Relaxed surfaces of Nb9C6Se6Na (P-31m)

Miller indices refer to the conventional cell with roughly a = 5.6 Å, c = 13.3 Å. A slab's termination, or an adsorbate's site, needn't be the most stable one. Unless it was free, the lattice is the bulk crystal's, which may come from another functional.

A (0001) slab (6 C, 1 Na, 9 Nb and 6 Se atoms), relaxed in RPBE with the first 13 atoms held:
22
Lattice="5.6625 0 0 -2.8312 4.9039 0 0 0 25.9744" pbc="T T F"
Na 0 0 6.542
Se 1.912 0 8.624
Se -0.956 1.656 8.624
Se 1.875 3.248 8.624
Nb 3.78 0 10.462
Nb 0.941 1.631 10.462
Nb -1.89 3.273 10.462
C 1.89 0 11.671
C -0.945 1.637 11.671
C 1.886 3.267 11.671
Nb 0 0 12.968
Nb 2.831 1.635 12.968
Nb 0 3.269 12.968
C 3.775 0 14.253
C 0.944 1.635 14.253
C -1.887 3.269 14.253
Nb 1.887 0 15.465
Nb -0.943 1.634 15.465
Nb 1.888 3.27 15.465
Se 3.775 0 17.311
Se 0.944 1.635 17.311
Se -1.887 3.269 17.311

A (0001) slab with O added as an adsorbate (6 C, 1 Na, 9 Nb, 1 O and 6 Se atoms), relaxed in RPBE with the first 18 atoms held:
23
Lattice="5.6625 0 0 -2.8312 4.9039 0 0 0 25.9744" pbc="T T F"
Se 3.774 0 6.157
Se 0.944 1.635 6.157
Se -1.887 3.269 6.157
Nb 1.886 0 8.003
Nb -0.943 1.633 8.003
Nb 1.888 3.271 8.003
C 3.773 0 9.21
C 0.945 1.637 9.21
C -1.886 3.267 9.21
Nb 0 0 10.506
Nb 2.831 1.635 10.506
Nb 0 3.269 10.506
C 1.89 0 11.803
C -0.945 1.637 11.803
C 1.886 3.267 11.803
Nb 3.78 0 13.012
Nb 0.941 1.631 13.012
Nb -1.89 3.273 13.012
Se 1.909 0.004 14.846
Se -0.952 1.649 14.778
Se 1.873 3.253 14.846
O -0.95 1.646 16.533
Na -2.665 4.617 17.053

A (0001) slab (6 C, 1 Na, 9 Nb and 6 Se atoms), relaxed in RPBE with the first 18 atoms held:
22
Lattice="5.6625 0 0 -2.8312 4.9039 0 0 0 25.9744" pbc="T T F"
Se 3.774 0 6.157
Se 0.944 1.635 6.157
Se -1.887 3.269 6.157
Nb 1.886 0 8.003
Nb -0.943 1.633 8.003
Nb 1.888 3.271 8.003
C 3.773 0 9.21
C 0.945 1.637 9.21
C -1.886 3.267 9.21
Nb 0 0 10.506
Nb 2.831 1.635 10.506
Nb 0 3.269 10.506
C 1.89 0 11.803
C -0.945 1.637 11.803
C 1.886 3.267 11.803
Nb 3.78 0 13.012
Nb 0.941 1.631 13.012
Nb -1.89 3.273 13.012
Se 1.911 0 14.851
Se -0.955 1.655 14.85
Se 1.876 3.249 14.851
Na -0.006 0.01 16.921
